Relaxed structures from a DFT study of the CsCl-type NiAl(110) / 6.9 Si atoms per nm² / CsCl-type NiAl(110) junction

They can include metastable forms and reference structures, such as a clean host or a free molecule. Learned potentials proposed many of the starting structures, and made any amorphous part.

The stack (Al51Ni51Si4), relaxed in r2SCAN under constraints:
106
Lattice="7.0148 0 0 2.3382 8.267 0 0 0 34" pbc="T T F"
Ni 3.507 0 6.5
Al 5.846 0.827 6.5
Ni 1.169 1.653 6.5
Al 3.507 2.48 6.5
Ni 5.846 3.307 6.5
Al 1.169 4.133 6.5
Ni 3.507 4.96 6.5
Al 5.846 5.787 6.5
Ni 8.184 6.614 6.5
Al 3.507 7.44 6.5
Ni 0 0 8.525
Al 2.338 0.827 8.525
Ni 4.676 1.653 8.525
Al 7.015 2.48 8.525
Ni 2.338 3.307 8.525
Al 4.676 4.133 8.525
Ni 7.015 4.96 8.525
Al 2.338 5.787 8.525
Ni 4.676 6.614 8.525
Al 7.015 7.44 8.525
Al 5.859 0.818 10.549
Ni 1.181 1.659 10.541
Al 3.508 2.481 10.532
Ni 5.833 3.303 10.543
Al 8.173 4.141 10.547
Al 5.859 5.779 10.542
Ni 8.185 6.612 10.54
Al 3.494 7.45 10.542
Ni 3.511 4.969 10.553
Ni 5.846 8.262 10.554
Ni 4.699 1.682 12.536
Al 7.02 2.473 12.53
Ni 2.313 3.275 12.537
Ni 4.677 6.62 12.506
Al 2.35 0.808 12.587
Al 4.661 4.157 12.596
Ni 7.021 4.987 12.625
Al 2.361 5.762 12.583
Al 6.995 7.462 12.582
Ni 2.339 8.235 12.64
Al 3.499 2.472 14.494
Al 5.8 0.766 14.598
Ni 1.126 1.723 14.617
Ni 5.885 3.21 14.557
Al 1.198 4.187 14.594
Al 5.814 5.815 14.571
Ni 8.191 6.612 14.588
Al 3.546 7.428 14.581
Si 2.296 0.797 16.419
Al 4.674 4.176 16.397
Si 2.329 5.801 16.427
Si 7.023 7.414 16.426
Ni 4.585 1.644 16.495
Si 6.959 2.515 16.497
Ni 2.316 3.224 16.498
Ni 4.684 6.672 16.513
Ni 1.163 1.693 18.324
Ni 3.457 5.022 18.323
Ni 8.172 6.611 18.345
Ni 5.837 8.247 18.291
Al 5.859 0.794 18.386
Ni 5.828 3.248 18.395
Al 8.13 4.166 18.389
Al 5.848 5.746 18.406
Al 3.462 7.493 18.404
Al 3.493 2.502 18.486
Ni 6.998 0 20.4
Al 2.329 0.833 20.412
Ni 4.678 1.652 20.417
Al 7.003 2.481 20.433
Ni 2.303 3.321 20.423
Al 4.649 4.147 20.42
Ni 6.997 4.97 20.403
Al 2.323 5.794 20.423
Ni 4.657 6.626 20.406
Al 6.992 7.446 20.412
Ni 3.497 0.014 22.447
Al 5.832 0.833 22.438
Al 3.492 2.487 22.434
Al 8.163 4.14 22.44
Al 5.826 5.798 22.431
Al 3.492 7.445 22.433
Ni 1.149 1.649 22.453
Ni 5.833 3.327 22.457
Ni 3.485 4.961 22.457
Ni 8.165 6.619 22.454
Ni 6.998 0.007 24.459
Al 2.321 0.833 24.459
Ni 4.66 1.66 24.459
Al 6.998 2.487 24.459
Ni 2.321 3.313 24.459
Al 4.66 4.14 24.459
Ni 6.998 4.967 24.459
Al 2.321 5.793 24.459
Ni 4.66 6.62 24.459
Al 6.998 7.447 24.459
Ni 3.49 0.007 26.484
Al 5.829 0.833 26.484
Ni 1.152 1.66 26.484
Al 3.49 2.487 26.484
Ni 5.829 3.313 26.484
Al 8.167 4.14 26.484
Ni 3.49 4.967 26.484
Al 5.829 5.793 26.484
Ni 8.167 6.62 26.484
Al 3.49 7.447 26.484

The stack (Al51Ni51Si4), relaxed in r2SCAN under constraints:
106
Lattice="7.0148 0 0 2.3382 8.267 0 0 0 34" pbc="T T F"
Ni 3.507 0 6.5
Al 5.846 0.827 6.5
Ni 1.169 1.653 6.5
Al 3.507 2.48 6.5
Ni 5.846 3.307 6.5
Al 1.169 4.133 6.5
Ni 3.507 4.96 6.5
Al 5.846 5.787 6.5
Ni 8.184 6.614 6.5
Al 3.507 7.44 6.5
Ni 0 0 8.525
Al 2.338 0.827 8.525
Ni 4.676 1.653 8.525
Al 7.015 2.48 8.525
Ni 2.338 3.307 8.525
Al 4.676 4.133 8.525
Ni 7.015 4.96 8.525
Al 2.338 5.787 8.525
Ni 4.676 6.614 8.525
Al 7.015 7.44 8.525
Al 5.859 0.818 10.537
Ni 1.172 1.652 10.537
Al 3.494 2.488 10.541
Ni 5.844 3.298 10.547
Al 1.18 4.128 10.548
Ni 3.516 4.963 10.549
Al 5.847 5.786 10.53
Al 3.497 7.446 10.549
Ni 3.508 0.007 10.551
Ni 8.176 6.612 10.55
Ni 4.68 1.65 12.504
Ni 7.04 4.998 12.541
Ni 4.655 6.571 12.534
Ni 7.011 0.029 12.619
Al 2.365 0.797 12.588
Al 6.988 2.511 12.57
Ni 2.337 3.285 12.625
Al 4.689 4.109 12.584
Al 2.339 5.789 12.552
Al 7.002 7.461 12.587
Ni 1.151 1.662 14.523
Al 5.849 5.787 14.493
Al 5.815 0.835 14.58
Al 3.557 2.468 14.572
Al 8.147 4.069 14.597
Ni 3.485 5.021 14.621
Ni 8.203 6.536 14.634
Al 3.545 7.485 14.585
Al 2.343 0.847 16.416
Si 7.083 2.426 16.436
Si 4.667 4.081 16.418
Si 7.025 7.477 16.424
Ni 4.748 1.685 16.515
Ni 6.959 4.974 16.499
Si 2.353 5.788 16.506
Ni 4.745 6.519 16.501
Ni 5.872 3.28 18.289
Ni 3.548 4.975 18.327
Ni 8.173 6.581 18.318
Ni 5.905 8.265 18.333
Al 5.908 0.782 18.409
Ni 1.164 1.668 18.432
Al 3.496 2.497 18.41
Al 1.221 4.098 18.388
Al 3.513 7.468 18.396
Al 5.866 5.777 18.507
Ni 0.032 0.006 20.415
Al 2.374 0.817 20.428
Ni 4.702 1.645 20.414
Al 7.025 2.484 20.437
Ni 2.357 3.299 20.406
Al 4.703 4.12 20.42
Ni 7.058 4.949 20.43
Al 2.362 5.785 20.419
Ni 4.683 6.611 20.433
Al 7.039 7.436 20.429
Al 5.869 0.825 22.442
Al 3.533 2.471 22.438
Al 1.198 4.13 22.446
Al 5.871 5.78 22.443
Al 3.53 7.433 22.447
Ni 1.196 1.647 22.466
Ni 5.873 3.306 22.461
Ni 3.526 4.942 22.453
Ni 8.218 6.622 22.457
Ni 5.866 8.255 22.464
Al 2.364 0.821 24.466
Ni 4.702 1.648 24.466
Al 7.04 2.475 24.466
Ni 2.364 3.301 24.466
Al 4.702 4.128 24.466
Ni 7.04 4.955 24.466
Al 2.364 5.781 24.466
Ni 4.702 6.608 24.466
Al 7.04 7.435 24.466
Ni 2.364 8.261 24.466
Al 5.871 0.821 26.491
Ni 1.195 1.648 26.491
Al 3.533 2.475 26.491
Ni 5.871 3.301 26.491
Al 1.195 4.128 26.491
Ni 3.533 4.955 26.491
Al 5.871 5.781 26.491
Ni 8.21 6.608 26.491
Al 3.533 7.435 26.491
Ni 5.871 8.261 26.491

The stack (Al51Ni51Si4), relaxed in r2SCAN under constraints:
106
Lattice="7.0148 0 0 2.3382 8.267 0 0 0 34" pbc="T T F"
Ni 3.507 0 6.5
Al 5.846 0.827 6.5
Ni 1.169 1.653 6.5
Al 3.507 2.48 6.5
Ni 5.846 3.307 6.5
Al 1.169 4.133 6.5
Ni 3.507 4.96 6.5
Al 5.846 5.787 6.5
Ni 8.184 6.614 6.5
Al 3.507 7.44 6.5
Ni 0 0 8.525
Al 2.338 0.827 8.525
Ni 4.676 1.653 8.525
Al 7.015 2.48 8.525
Ni 2.338 3.307 8.525
Al 4.676 4.133 8.525
Ni 7.015 4.96 8.525
Al 2.338 5.787 8.525
Ni 4.676 6.614 8.525
Al 7.015 7.44 8.525
Ni 3.513 0.012 10.543
Al 5.855 0.82 10.538
Ni 1.165 1.65 10.538
Al 3.504 2.483 10.54
Ni 5.853 3.311 10.548
Al 1.174 4.124 10.537
Ni 3.505 4.951 10.535
Al 5.835 5.792 10.54
Ni 8.175 6.602 10.544
Al 3.502 7.439 10.552
Ni 4.677 1.627 12.522
Ni 7.032 4.972 12.526
Al 2.326 0.821 12.573
Al 6.997 2.479 12.596
Ni 2.332 3.296 12.575
Al 4.691 4.124 12.578
Al 2.35 5.779 12.561
Ni 4.666 6.619 12.567
Al 7.002 7.44 12.579
Ni 9.336 8.266 12.588
Al 3.586 2.51 14.499
Al 8.12 4.081 14.546
Al 5.835 5.738 14.512
Al 5.879 0.839 14.595
Ni 8.176 6.533 14.6
Al 3.461 7.453 14.603
Ni 3.47 0.044 14.655
Ni 1.217 1.652 14.703
Ni 3.487 4.956 14.681
Ni 4.645 1.688 16.497
Si 6.927 2.483 16.517
Ni 2.41 3.276 16.523
Si 4.747 4.059 16.517
Ni 6.961 4.922 16.521
Si 2.275 5.79 16.505
Ni 4.648 6.487 16.497
Si 2.361 0.743 16.583
Al 7.012 7.456 16.596
Ni 3.468 4.955 18.346
Al 5.834 0.83 18.429
Ni 1.179 1.653 18.357
Ni 8.224 6.506 18.445
Al 3.538 7.458 18.411
Al 3.583 2.407 18.512
Al 8.115 4.065 18.487
Al 5.827 5.75 18.513
Al 2.349 0.766 20.423
Al 7 2.456 20.426
Ni 2.338 3.234 20.426
Al 4.688 4.087 20.426
Al 6.992 7.431 20.418
Ni 2.331 8.233 20.395
Ni 4.691 1.619 20.524
Ni 7.025 4.962 20.49
Al 2.347 5.736 20.469
Ni 4.651 6.56 20.482
Al 5.864 0.779 22.478
Ni 1.171 1.613 22.474
Al 3.499 2.453 22.483
Ni 5.846 3.262 22.458
Al 1.176 4.088 22.473
Ni 3.516 4.931 22.47
Al 5.84 5.753 22.487
Ni 8.169 6.568 22.469
Al 3.496 7.41 22.469
Ni 5.852 8.245 22.466
Al 2.337 0.787 24.491
Ni 4.675 1.614 24.491
Al 7.013 2.441 24.491
Ni 2.337 3.267 24.491
Al 4.675 4.094 24.491
Ni 7.013 4.921 24.491
Al 2.337 5.747 24.491
Ni 4.675 6.574 24.491
Al 7.013 7.401 24.491
Ni 2.337 8.228 24.491
Al 5.844 0.787 26.516
Ni 1.168 1.614 26.516
Al 3.506 2.441 26.516
Ni 5.844 3.267 26.516
Al 1.168 4.094 26.516
Ni 3.506 4.921 26.516
Al 5.844 5.747 26.516
Ni 8.183 6.574 26.516
Al 3.506 7.401 26.516
Ni 5.844 8.228 26.516

The stack (Al51Ni51Si4), relaxed in r2SCAN under constraints:
106
Lattice="7.0148 0 0 2.3382 8.267 0 0 0 34" pbc="T T F"
Ni 3.507 0 6.5
Al 5.846 0.827 6.5
Ni 1.169 1.653 6.5
Al 3.507 2.48 6.5
Ni 5.846 3.307 6.5
Al 1.169 4.133 6.5
Ni 3.507 4.96 6.5
Al 5.846 5.787 6.5
Ni 8.184 6.614 6.5
Al 3.507 7.44 6.5
Ni 0 0 8.525
Al 2.338 0.827 8.525
Ni 4.676 1.653 8.525
Al 7.015 2.48 8.525
Ni 2.338 3.307 8.525
Al 4.676 4.133 8.525
Ni 7.015 4.96 8.525
Al 2.338 5.787 8.525
Ni 4.676 6.614 8.525
Al 7.015 7.44 8.525
Al 5.854 0.821 10.54
Ni 1.174 1.648 10.535
Al 3.505 2.481 10.537
Ni 5.841 3.298 10.549
Al 8.183 4.134 10.549
Al 5.848 5.781 10.539
Ni 8.182 6.621 10.539
Al 3.496 7.444 10.541
Ni 5.841 8.265 10.539
Ni 3.508 4.963 10.554
Ni 4.702 1.658 12.524
Ni 4.647 6.604 12.521
Al 2.354 0.805 12.598
Al 7.015 2.488 12.563
Ni 2.341 3.282 12.556
Al 4.679 4.129 12.589
Ni 7.015 4.982 12.568
Al 2.335 5.78 12.577
Al 6.993 7.457 12.583
Ni 9.344 8.262 12.595
Al 3.515 2.437 14.516
Al 1.183 4.131 14.548
Al 5.832 5.845 14.502
Al 5.82 0.765 14.592
Ni 1.134 1.702 14.609
Al 3.529 7.493 14.6
Ni 5.886 3.25 14.695
Ni 3.51 4.999 14.69
Ni 8.172 6.589 14.66
Al 2.401 0.749 16.514
Ni 4.732 1.725 16.504
Ni 2.427 3.291 16.537
Ni 6.957 5.016 16.502
Si 2.316 5.793 16.508
Ni 4.702 6.524 16.522
Si 6.993 7.526 16.519
Si 7.048 2.476 16.581
Si 4.72 4.11 16.567
Al 5.838 0.854 18.425
Ni 1.182 1.709 18.442
Ni 3.473 5.019 18.372
Ni 8.187 6.592 18.365
Al 3.536 7.511 18.429
Al 3.593 2.446 18.513
Al 8.11 4.129 18.478
Al 5.839 5.809 18.519
Ni 7.008 0.04 20.407
Al 2.358 0.821 20.428
Al 6.999 2.524 20.441
Ni 2.341 3.311 20.427
Al 4.688 4.135 20.438
Al 6.997 7.483 20.427
Ni 4.694 1.662 20.527
Ni 7.024 5.026 20.492
Al 2.334 5.811 20.455
Ni 4.653 6.604 20.49
Ni 3.511 0.034 22.471
Al 5.862 0.837 22.489
Ni 1.17 1.669 22.483
Al 3.497 2.509 22.485
Ni 5.846 3.318 22.469
Al 1.175 4.148 22.477
Ni 3.51 4.986 22.47
Al 5.841 5.808 22.495
Ni 8.171 6.628 22.471
Al 3.496 7.467 22.473
Ni 7.014 0.021 24.498
Al 2.337 0.847 24.498
Ni 4.676 1.674 24.498
Al 7.014 2.501 24.498
Ni 2.337 3.327 24.498
Al 4.676 4.154 24.498
Ni 7.014 4.981 24.498
Al 2.337 5.807 24.498
Ni 4.676 6.634 24.498
Al 7.014 7.461 24.498
Ni 3.506 0.021 26.523
Al 5.845 0.847 26.523
Ni 1.168 1.674 26.523
Al 3.506 2.501 26.523
Ni 5.845 3.327 26.523
Al 8.183 4.154 26.523
Ni 3.506 4.981 26.523
Al 5.845 5.807 26.523
Ni 8.183 6.634 26.523
Al 3.506 7.461 26.523

The stack (Al51Ni51Si4), relaxed in r2SCAN under constraints:
106
Lattice="7.0148 0 0 2.3382 8.267 0 0 0 34" pbc="T T F"
Ni 3.507 0 6.5
Al 5.846 0.827 6.5
Ni 1.169 1.653 6.5
Al 3.507 2.48 6.5
Ni 5.846 3.307 6.5
Al 1.169 4.133 6.5
Ni 3.507 4.96 6.5
Al 5.846 5.787 6.5
Ni 8.184 6.614 6.5
Al 3.507 7.44 6.5
Ni 0 0 8.525
Al 2.338 0.827 8.525
Ni 4.676 1.653 8.525
Al 7.015 2.48 8.525
Ni 2.338 3.307 8.525
Al 4.676 4.133 8.525
Ni 7.015 4.96 8.525
Al 2.338 5.787 8.525
Ni 4.676 6.614 8.525
Al 7.015 7.44 8.525
Ni 3.508 0 10.545
Al 5.852 0.821 10.545
Ni 1.17 1.647 10.53
Ni 5.837 3.301 10.537
Ni 3.517 4.965 10.537
Ni 8.184 6.62 10.53
Al 3.503 7.445 10.545
Al 3.497 2.486 10.552
Al 1.17 4.133 10.562
Al 5.858 5.781 10.552
Ni 4.697 1.67 12.546
Al 7.022 2.486 12.535
Al 2.334 5.78 12.535
Ni 4.659 6.597 12.546
Ni 0.001 -0.001 12.618
Al 2.363 0.818 12.575
Ni 2.327 3.294 12.628
Al 4.678 4.133 12.577
Ni 7.028 4.971 12.628
Al 6.993 7.448 12.575
Al 5.792 0.746 14.575
Ni 1.13 1.688 14.592
Al 3.48 2.457 14.577
Ni 5.869 3.2 14.582
Ni 3.487 5.066 14.582
Al 5.876 5.809 14.577
Ni 8.226 6.578 14.592
Al 3.564 7.52 14.575
Al 1.171 4.133 14.677
Si 2.309 0.861 16.424
Si 7.048 7.404 16.424
Ni 4.659 1.599 16.496
Si 6.989 2.393 16.491
Al 4.678 4.132 16.47
Si 2.368 5.871 16.491
Ni 4.697 6.665 16.496
Ni 1.166 1.673 18.35
Al 1.172 4.132 18.285
Ni 5.848 8.265 18.282
Al 5.868 0.771 18.398
Al 3.478 2.513 18.396
Ni 5.855 3.231 18.382
Ni 3.503 5.033 18.382
Al 5.88 5.75 18.396
Ni 8.192 6.591 18.35
Al 3.49 7.493 18.398
Al 2.351 0.828 20.401
Ni 4.682 1.65 20.386
Al 7.019 2.478 20.425
Ni 2.324 3.313 20.355
Al 4.679 4.132 20.41
Ni 7.034 4.95 20.355
Al 2.339 5.786 20.425
Ni 4.676 6.613 20.386
Al 7.007 7.435 20.401
Ni 2.341 8.265 20.387
Al 5.845 0.827 22.419
Ni 1.167 1.643 22.438
Al 3.504 2.478 22.408
Ni 5.851 3.314 22.445
Al 1.172 4.131 22.413
Ni 3.508 4.948 22.445
Al 5.854 5.785 22.408
Ni 8.191 6.619 22.438
Al 3.514 7.436 22.419
Ni 5.848 8.265 22.429
Al 2.341 0.824 24.443
Ni 4.679 1.651 24.443
Al 7.018 2.478 24.443
Ni 2.341 3.304 24.443
Al 4.679 4.131 24.443
Ni 7.018 4.958 24.443
Al 2.341 5.784 24.443
Ni 4.679 6.611 24.443
Al 7.018 7.438 24.443
Ni 2.341 8.264 24.443
Al 5.849 0.824 26.468
Ni 1.172 1.651 26.468
Al 3.51 2.478 26.468
Ni 5.849 3.304 26.468
Al 1.172 4.131 26.468
Ni 3.51 4.958 26.468
Al 5.849 5.784 26.468
Ni 8.187 6.611 26.468
Al 3.51 7.438 26.468
Ni 5.849 8.264 26.468

The stack (Al51Ni51Si4), relaxed in r2SCAN under constraints:
106
Lattice="7.0148 0 0 2.3382 8.267 0 0 0 34" pbc="T T F"
Ni 3.507 0 6.5
Al 5.846 0.827 6.5
Ni 1.169 1.653 6.5
Al 3.507 2.48 6.5
Ni 5.846 3.307 6.5
Al 1.169 4.133 6.5
Ni 3.507 4.96 6.5
Al 5.846 5.787 6.5
Ni 8.184 6.614 6.5
Al 3.507 7.44 6.5
Ni 0 0 8.525
Al 2.338 0.827 8.525
Ni 4.676 1.653 8.525
Al 7.015 2.48 8.525
Ni 2.338 3.307 8.525
Al 4.676 4.133 8.525
Ni 7.015 4.96 8.525
Al 2.338 5.787 8.525
Ni 4.676 6.614 8.525
Al 7.015 7.44 8.525
Ni 3.516 0.014 10.543
Al 5.865 0.815 10.535
Ni 1.167 1.649 10.539
Al 3.495 2.492 10.542
Ni 3.522 4.969 10.54
Al 5.849 5.784 10.538
Ni 8.173 6.601 10.538
Al 3.499 7.448 10.548
Ni 5.843 3.299 10.563
Al 1.174 4.125 10.553
Ni 4.695 1.643 12.494
Al 2.345 5.781 12.537
Ni 4.662 6.588 12.535
Ni 7.007 0.011 12.634
Al 2.354 0.804 12.575
Al 7.001 2.496 12.586
Ni 2.325 3.287 12.615
Al 4.692 4.118 12.6
Ni 7.034 4.995 12.572
Al 6.998 7.458 12.575
Al 3.586 2.406 14.494
Al 5.864 5.829 14.537
Al 5.819 0.821 14.588
Ni 1.181 1.676 14.615
Al 8.084 4.117 14.604
Ni 3.457 5.011 14.6
Ni 8.232 6.563 14.591
Al 3.556 7.491 14.577
Si 2.333 0.753 16.43
Si 6.984 2.393 16.449
Al 4.804 4.054 16.389
Si 7.062 7.369 16.419
Ni 4.618 1.541 16.516
Ni 2.402 3.217 16.455
Si 2.337 5.767 16.493
Ni 4.704 6.588 16.486
Ni 1.202 1.636 18.312
Ni 3.522 4.94 18.332
Ni 5.875 8.188 18.288
Al 5.905 0.729 18.404
Ni 5.89 3.179 18.366
Al 1.172 4.096 18.376
Al 5.888 5.689 18.398
Ni 8.201 6.552 18.351
Al 3.506 7.425 18.4
Al 3.535 2.443 18.477
Al 2.372 0.772 20.406
Ni 4.726 1.594 20.421
Al 7.051 2.417 20.425
Ni 2.352 3.254 20.419
Al 4.705 4.083 20.411
Ni 7.047 4.904 20.384
Al 2.374 5.726 20.419
Ni 4.709 6.571 20.402
Al 7.034 7.382 20.414
Ni 2.36 8.192 20.408
Al 5.882 0.771 22.437
Ni 1.2 1.589 22.448
Al 3.54 2.425 22.431
Ni 5.881 3.261 22.45
Al 1.196 4.079 22.433
Al 5.878 5.733 22.424
Ni 8.22 6.561 22.448
Al 3.544 7.381 22.431
Ni 5.882 8.218 22.444
Ni 3.535 4.896 22.454
Al 2.373 0.771 24.455
Ni 4.711 1.598 24.455
Al 7.049 2.425 24.455
Ni 2.373 3.251 24.455
Al 4.711 4.078 24.455
Ni 7.049 4.905 24.455
Al 2.373 5.731 24.455
Ni 4.711 6.558 24.455
Al 7.049 7.385 24.455
Ni 2.373 8.211 24.455
Al 5.88 0.771 26.48
Ni 1.203 1.598 26.48
Al 3.542 2.425 26.48
Ni 5.88 3.251 26.48
Al 1.203 4.078 26.48
Ni 3.542 4.905 26.48
Al 5.88 5.731 26.48
Ni 8.218 6.558 26.48
Al 3.542 7.385 26.48
Ni 5.88 8.211 26.48

The stack (Al51Ni51Si4), relaxed in r2SCAN under constraints:
106
Lattice="7.0148 0 0 2.3382 8.267 0 0 0 34" pbc="T T F"
Ni 3.507 0 6.5
Al 5.846 0.827 6.5
Ni 1.169 1.653 6.5
Al 3.507 2.48 6.5
Ni 5.846 3.307 6.5
Al 1.169 4.133 6.5
Ni 3.507 4.96 6.5
Al 5.846 5.787 6.5
Ni 8.184 6.614 6.5
Al 3.507 7.44 6.5
Ni 0 0 8.525
Al 2.338 0.827 8.525
Ni 4.676 1.653 8.525
Al 7.015 2.48 8.525
Ni 2.338 3.307 8.525
Al 4.676 4.133 8.525
Ni 7.015 4.96 8.525
Al 2.338 5.787 8.525
Ni 4.676 6.614 8.525
Al 7.015 7.44 8.525
Ni 3.51 0.005 10.541
Al 5.856 0.819 10.541
Ni 1.173 1.645 10.533
Al 3.501 2.484 10.542
Ni 5.837 3.301 10.544
Ni 3.513 4.966 10.542
Al 5.851 5.782 10.549
Ni 8.18 6.616 10.535
Al 3.501 7.444 10.546
Al 8.178 4.134 10.554
Ni 4.707 1.667 12.529
Al 7.023 2.478 12.545
Ni 4.655 6.599 12.543
Al 2.353 0.81 12.581
Ni 2.325 3.285 12.573
Al 4.673 4.136 12.586
Ni 7.01 4.98 12.609
Al 2.335 5.772 12.551
Al 6.985 7.45 12.579
Ni 9.341 8.247 12.611
Al 3.514 2.455 14.506
Al 5.803 0.756 14.585
Ni 1.142 1.703 14.632
Ni 5.882 3.201 14.605
Al 8.155 4.15 14.598
Ni 3.467 5.033 14.64
Al 5.858 5.805 14.585
Ni 8.217 6.592 14.603
Al 3.554 7.506 14.584
Si 2.324 0.802 16.416
Si 7.025 7.414 16.429
Ni 4.598 1.597 16.486
Si 6.965 2.458 16.536
Ni 2.375 3.272 16.511
Si 2.319 5.828 16.506
Ni 4.691 6.643 16.52
Al 4.781 4.11 16.553
Ni 3.505 0.036 18.305
Ni 1.213 1.702 18.335
Al 5.873 0.889 18.401
Al 8.083 4.165 18.38
Ni 3.46 5.035 18.379
Ni 8.173 6.625 18.363
Al 3.472 7.513 18.41
Al 3.579 2.535 18.496
Al 5.85 5.783 18.451
Ni 6.998 0.06 20.386
Al 2.335 0.866 20.421
Al 6.994 2.537 20.403
Ni 2.314 3.355 20.39
Al 4.683 4.167 20.412
Ni 7.033 5.022 20.433
Al 2.339 5.837 20.44
Ni 4.667 6.655 20.419
Al 7.001 7.485 20.421
Ni 4.677 1.671 20.467
Ni 3.51 0.059 22.448
Al 3.493 2.531 22.442
Ni 5.844 3.359 22.445
Al 8.181 4.17 22.444
Al 5.834 5.835 22.443
Al 3.499 7.486 22.435
Al 5.85 0.866 22.452
Ni 1.156 1.693 22.453
Ni 3.501 4.999 22.463
Ni 8.169 6.644 22.45
Ni 7.007 0.043 24.464
Al 2.331 0.87 24.464
Ni 4.669 1.696 24.464
Al 7.007 2.523 24.464
Ni 2.331 3.35 24.464
Al 4.669 4.177 24.464
Ni 7.007 5.003 24.464
Al 2.331 5.83 24.464
Ni 4.669 6.657 24.464
Al 7.007 7.483 24.464
Ni 3.5 0.043 26.489
Al 5.838 0.87 26.489
Ni 1.162 1.696 26.489
Al 3.5 2.523 26.489
Ni 5.838 3.35 26.489
Al 8.176 4.177 26.489
Ni 3.5 5.003 26.489
Al 5.838 5.83 26.489
Ni 8.176 6.657 26.489
Al 3.5 7.483 26.489

The stack (Al51Ni51Si4), relaxed in r2SCAN under constraints:
106
Lattice="7.0148 0 0 2.3382 8.267 0 0 0 34" pbc="T T F"
Ni 3.507 0 6.5
Al 5.846 0.827 6.5
Ni 1.169 1.653 6.5
Al 3.507 2.48 6.5
Ni 5.846 3.307 6.5
Al 1.169 4.133 6.5
Ni 3.507 4.96 6.5
Al 5.846 5.787 6.5
Ni 8.184 6.614 6.5
Al 3.507 7.44 6.5
Ni 0 0 8.525
Al 2.338 0.827 8.525
Ni 4.676 1.653 8.525
Al 7.015 2.48 8.525
Ni 2.338 3.307 8.525
Al 4.676 4.133 8.525
Ni 7.015 4.96 8.525
Al 2.338 5.787 8.525
Ni 4.676 6.614 8.525
Al 7.015 7.44 8.525
Al 5.851 0.823 10.541
Ni 1.171 1.644 10.528
Al 3.495 2.485 10.55
Ni 5.835 3.301 10.537
Ni 3.515 4.962 10.545
Ni 8.187 6.624 10.535
Al 3.504 7.442 10.545
Ni 5.844 8.265 10.538
Al 8.183 4.136 10.563
Al 5.859 5.779 10.551
Ni 4.696 1.674 12.538
Al 7.011 2.497 12.529
Ni 4.664 6.583 12.542
Ni 7.009 0 12.604
Al 2.366 0.811 12.577
Ni 2.328 3.3 12.62
Al 4.679 4.13 12.581
Ni 7.028 4.977 12.636
Al 2.34 5.778 12.55
Al 6.99 7.452 12.572
Ni 1.118 1.693 14.523
Al 5.798 0.757 14.565
Al 3.485 2.463 14.571
Ni 5.873 3.232 14.641
Ni 3.503 5.025 14.641
Al 5.882 5.806 14.583
Ni 8.211 6.585 14.59
Al 3.556 7.499 14.558
Al 1.179 4.129 14.678
Al 2.333 0.839 16.406
Si 7.029 7.433 16.416
Ni 4.739 1.68 16.491
Si 7.077 2.343 16.486
Si 4.683 4.114 16.463
Si 2.332 5.901 16.488
Ni 4.675 6.554 16.492
Ni 5.857 3.255 18.309
Al 1.189 4.126 18.275
Ni 3.532 4.988 18.308
Ni 8.189 6.601 18.347
Ni 5.898 8.231 18.311
Al 5.891 0.776 18.394
Ni 1.162 1.68 18.425
Al 3.484 2.489 18.381
Al 5.9 5.737 18.378
Al 3.516 7.483 18.393
Ni 2.34 3.308 20.344
Ni 7.049 4.946 20.34
Al 2.371 0.815 20.402
Ni 4.694 1.647 20.379
Al 7.021 2.482 20.422
Al 4.693 4.121 20.39
Al 2.362 5.777 20.398
Ni 4.699 6.595 20.374
Al 7.028 7.429 20.406
Ni 2.359 8.261 20.382
Al 5.861 0.821 22.412
Ni 1.183 1.634 22.434
Al 3.519 2.472 22.4
Ni 5.864 3.306 22.433
Al 1.188 4.126 22.401
Ni 3.522 4.94 22.424
Al 5.872 5.775 22.4
Ni 8.214 6.616 22.427
Al 3.532 7.425 22.409
Ni 5.865 8.257 22.433
Al 2.358 0.817 24.433
Ni 4.696 1.643 24.433
Al 7.034 2.47 24.433
Ni 2.358 3.297 24.433
Al 4.696 4.123 24.433
Ni 7.034 4.95 24.433
Al 2.358 5.777 24.433
Ni 4.696 6.603 24.433
Al 7.034 7.43 24.433
Ni 2.358 8.257 24.433
Al 5.865 0.817 26.458
Ni 1.189 1.643 26.458
Al 3.527 2.47 26.458
Ni 5.865 3.297 26.458
Al 1.189 4.123 26.458
Ni 3.527 4.95 26.458
Al 5.865 5.777 26.458
Ni 8.204 6.603 26.458
Al 3.527 7.43 26.458
Ni 5.865 8.257 26.458
